Relaxed crystal structures

CaLaRh2P2 (Imm2), relaxed in r2SCAN:
{"group": "Imm2", "cell": {"a": 4.148, "b": 4.146, "c": 13.895}, "sites": [["La", "2a", 0, 0, 0], ["Ca", "2b", 0, 0.5, 0.254], ["Rh", "2a", 0, 0, 0.5903], ["Rh", "2b", 0, 0.5, 0.8358], ["P", "2a", 0, 0, 0.4189], ["P", "2b", 0, 0.5, 0.6703]]}

Y2IrPtP2 (Imm2), no spin, relaxed in r2SCAN:
{"group": "Imm2", "cell": {"a": 4.031, "b": 3.93, "c": 14.313}, "sites": [["Y", "2a", 0, 0, 0], ["Y", "2b", 0, 0.5, 0.2462], ["Ir", "2a", 0, 0, 0.584], ["Pt", "2b", 0, 0.5, 0.8338], ["P", "2a", 0, 0, 0.421], ["P", "2b", 0, 0.5, 0.6674]]}

La2IrPtP2 (Imm2), no spin, relaxed in r2SCAN:
{"group": "Imm2", "cell": {"a": 4.207, "b": 4.129, "c": 14.506}, "sites": [["La", "2a", 0, 0, 0], ["La", "2b", 0, 0.5, 0.2458], ["Ir", "2a", 0, 0, 0.5856], ["Pt", "2b", 0, 0.5, 0.8353], ["P", "2a", 0, 0, 0.4202], ["P", "2b", 0, 0.5, 0.6649]]}

LaYIr2P2 (Imm2), relaxed in r2SCAN:
{"group": "Imm2", "cell": {"a": 4.07, "b": 4.104, "c": 14.186}, "sites": [["La", "2a", 0, 0, 0], ["Y", "2b", 0, 0.5, 0.2509], ["Ir", "2a", 0, 0, 0.5926], ["Ir", "2b", 0, 0.5, 0.835], ["P", "2a", 0, 0, 0.4191], ["P", "2b", 0, 0.5, 0.6728]]}

YIrP (P-6m2), no spin, relaxed in r2SCAN:
{"group": "P-6m2", "cell": {"a": 4.013, "c": 4.058}, "sites": [["Y", "1a", 0, 0, 0], ["Ir", "1d", "1/3", "2/3", 0.5], ["P", "1f", "2/3", "1/3", 0.5]]}

CaPtP (P-6m2), relaxed in PBEsol:
{"group": "P-6m2", "cell": {"a": 4.02, "c": 4.184}, "sites": [["Ca", "1a", 0, 0, 0], ["Pt", "1d", "1/3", "2/3", 0.5], ["P", "1f", "2/3", "1/3", 0.5]]}

Y2IrPtP2 (P-6m2), no spin, relaxed in r2SCAN:
{"group": "P-6m2", "cell": {"a": 4.063, "c": 7.951}, "sites": [["Y", "2g", 0, 0, 0.2476], ["Ir", "1c", "1/3", "2/3", 0], ["Pt", "1d", "1/3", "2/3", 0.5], ["P", "1e", "2/3", "1/3", 0], ["P", "1f", "2/3", "1/3", 0.5]]}

YRhP (P-6m2), relaxed in PBEsol:
{"group": "P-6m2", "cell": {"a": 4.016, "c": 3.875}, "sites": [["Y", "1a", 0, 0, 0], ["Rh", "1d", "1/3", "2/3", 0.5], ["P", "1f", "2/3", "1/3", 0.5]]}

LaRhP (P-6m2), relaxed in PBEsol:
{"group": "P-6m2", "cell": {"a": 4.093, "c": 4.146}, "sites": [["La", "1a", 0, 0, 0], ["Rh", "1d", "1/3", "2/3", 0.5], ["P", "1f", "2/3", "1/3", 0.5]]}

La2RhPtP2 (P-6m2), relaxed in r2SCAN:
{"group": "P-6m2", "cell": {"a": 4.181, "c": 8.345}, "sites": [["La", "2g", 0, 0, 0.243], ["Rh", "1c", "1/3", "2/3", 0], ["Pt", "1d", "1/3", "2/3", 0.5], ["P", "1e", "2/3", "1/3", 0], ["P", "1f", "2/3", "1/3", 0.5]]}
